Relaxed structures from a DFT study of Te on Pt's site at the coherent twin boundary on (111) in Pt (Fm-3m)

They can include metastable forms and reference structures, such as a clean host or a free molecule. Learned potentials proposed many of the starting structures, and made any amorphous part.

A guest at one site (Pt191Te), relaxed in r2SCAN:
192
Lattice="8.3613 -4.8274 0 0 9.6548 0 0 0 36.4897" pbc="T T T"
Pt 5.573 -3.218 2.251
Pt 1.407 -0.812 2.271
Pt 4.185 -0.806 2.252
Pt 6.967 -0.8 2.252
Pt 0 1.625 2.271
Pt 2.788 1.61 2.251
Pt 5.571 1.606 2.252
Pt 1.394 4.027 2.252
Pt 4.176 4.021 2.252
Pt 6.954 4.015 2.271
Pt 0 6.436 2.251
Pt 2.79 6.434 2.252
Pt 6.967 -4.022 4.535
Pt 2.803 -1.618 4.542
Pt 5.58 -1.609 4.528
Pt 1.394 0.805 4.535
Pt 4.178 0.8 4.528
Pt 6.965 0.81 4.528
Pt 0 3.237 4.542
Pt 2.781 3.218 4.528
Pt 5.558 3.209 4.542
Pt 1.396 5.637 4.528
Pt 4.184 5.627 4.528
Pt 0 8.045 4.535
Pt 4.192 -2.42 6.806
Pt 6.972 -2.411 6.801
Pt 0 0 6.802
Pt 2.787 -0.005 6.801
Pt 5.574 0 6.799
Pt 1.389 2.416 6.801
Pt 4.169 2.407 6.806
Pt 6.963 2.416 6.801
Pt 0 4.841 6.806
Pt 2.787 4.827 6.799
Pt 5.574 4.822 6.801
Pt 1.398 7.244 6.801
Pt 5.574 -3.218 9.098
Pt 1.394 -0.805 9.1
Pt 4.181 -0.804 9.099
Pt 6.967 -0.805 9.099
Pt 0 1.609 9.1
Pt 2.787 1.609 9.098
Pt 5.574 1.609 9.099
Pt 1.394 4.023 9.099
Pt 4.18 4.023 9.099
Pt 6.968 4.023 9.1
Pt 0 6.436 9.098
Pt 2.787 6.436 9.099
Pt 4.178 -2.412 11.397
Pt 6.967 -2.414 11.396
Pt 0 0 11.398
Pt 2.787 0.001 11.396
Pt 5.574 0 11.396
Pt 1.395 2.413 11.396
Pt 4.183 2.415 11.397
Pt 6.969 2.413 11.396
Pt 0 4.825 11.397
Pt 2.787 4.827 11.396
Pt 5.574 4.829 11.396
Pt 1.392 7.24 11.396
Pt 6.968 -4.023 13.664
Pt 2.787 -1.609 13.664
Pt 5.574 -1.609 13.664
Pt 1.394 0.805 13.664
Pt 4.181 0.805 13.664
Pt 6.968 0.804 13.664
Pt 0 3.218 13.664
Pt 2.787 3.218 13.664
Pt 5.575 3.219 13.664
Pt 1.394 5.632 13.664
Pt 4.181 5.632 13.664
Pt 0 8.046 13.664
Pt 5.574 -3.218 15.935
Pt 1.394 -0.805 15.935
Pt 4.181 -0.804 15.935
Pt 6.967 -0.805 15.935
Pt 0 1.609 15.935
Pt 2.787 1.609 15.935
Pt 5.574 1.609 15.935
Pt 1.394 4.023 15.935
Pt 4.181 4.023 15.935
Pt 6.968 4.023 15.935
Pt 0 6.436 15.935
Pt 2.787 6.436 15.935
Pt 4.181 -2.414 18.208
Pt 6.968 -2.414 18.208
Pt 0 0 18.208
Pt 2.787 0 18.208
Pt 5.574 0 18.208
Pt 1.393 2.414 18.208
Pt 4.181 2.414 18.208
Pt 6.968 2.414 18.208
Pt 0 4.827 18.208
Pt 2.787 4.827 18.208
Pt 5.574 4.827 18.208
Pt 1.393 7.241 18.208
Pt 6.968 -4.023 20.481
Pt 2.787 -1.609 20.481
Pt 5.574 -1.609 20.48
Pt 1.394 0.805 20.481
Pt 4.181 0.804 20.48
Pt 6.967 0.805 20.48
Pt 0 3.218 20.481
Pt 2.787 3.218 20.48
Pt 5.574 3.218 20.481
Pt 1.394 5.632 20.48
Pt 4.181 5.632 20.48
Pt 0 8.046 20.481
Pt 5.575 -3.219 22.751
Pt 1.394 -0.805 22.751
Pt 4.181 -0.805 22.752
Pt 6.968 -0.804 22.752
Pt 0 1.609 22.751
Pt 2.787 1.609 22.751
Pt 5.574 1.609 22.752
Pt 1.394 4.023 22.752
Pt 4.181 4.023 22.752
Pt 6.968 4.023 22.751
Pt 0 6.437 22.751
Pt 2.787 6.436 22.752
Pt 4.183 -2.415 25.018
Pt 6.969 -2.413 25.019
Pt 0 0 25.018
Pt 2.787 -0.001 25.019
Pt 5.574 0 25.019
Pt 1.392 2.414 25.019
Pt 4.178 2.412 25.018
Pt 6.967 2.414 25.019
Pt 0 4.83 25.018
Pt 2.787 4.827 25.019
Pt 5.574 4.826 25.019
Pt 1.395 7.242 25.019
Pt 6.968 -4.023 27.315
Pt 2.787 -1.609 27.317
Pt 5.574 -1.609 27.317
Pt 1.394 0.805 27.315
Pt 4.181 0.804 27.317
Pt 6.967 0.805 27.317
Pt 0 3.219 27.317
Pt 2.787 3.219 27.317
Pt 5.574 3.218 27.317
Pt 1.394 5.632 27.317
Pt 4.18 5.632 27.317
Pt 0 8.046 27.315
Pt 4.169 -2.407 29.61
Pt 6.963 -2.416 29.615
Pt 0 0 29.613
Pt 2.787 0.005 29.615
Pt 5.574 0 29.617
Pt 1.398 2.411 29.615
Pt 4.192 2.42 29.61
Pt 6.972 2.411 29.615
Pt 0 4.814 29.61
Pt 2.787 4.827 29.617
Pt 5.574 4.833 29.615
Pt 1.389 7.238 29.615
Pt 5.558 -3.209 31.873
Pt 1.394 -0.805 31.88
Pt 4.178 -0.8 31.888
Pt 6.965 -0.81 31.888
Pt 0 1.61 31.88
Pt 2.803 1.618 31.873
Pt 5.58 1.609 31.888
Pt 1.396 4.018 31.888
Pt 4.184 4.028 31.888
Pt 6.967 4.022 31.88
Pt 0 6.418 31.873
Pt 2.781 6.437 31.888
Pt 6.954 -4.015 34.144
Pt 1.407 0.812 34.144
Pt 0 8.03 34.144
Pt 2.788 -1.61 34.164
Pt 5.571 -1.606 34.164
Pt 4.185 0.806 34.164
Pt 6.967 0.8 34.164
Pt 0 3.219 34.164
Pt 2.79 3.221 34.164
Pt 5.573 3.218 34.164
Pt 1.394 5.628 34.164
Pt 4.176 5.633 34.164
Pt 4.181 -2.414 36.453
Pt 6.957 -2.395 36.453
Te 0 0 36.453
Pt 2.809 0 36.453
Pt 5.574 0 36.453
Pt 1.405 2.433 36.453
Pt 4.181 2.414 36.453
Pt 6.957 2.395 36.453
Pt 0 4.827 36.453
Pt 2.787 4.827 36.453
Pt 5.552 4.827 36.453
Pt 1.405 7.222 36.453
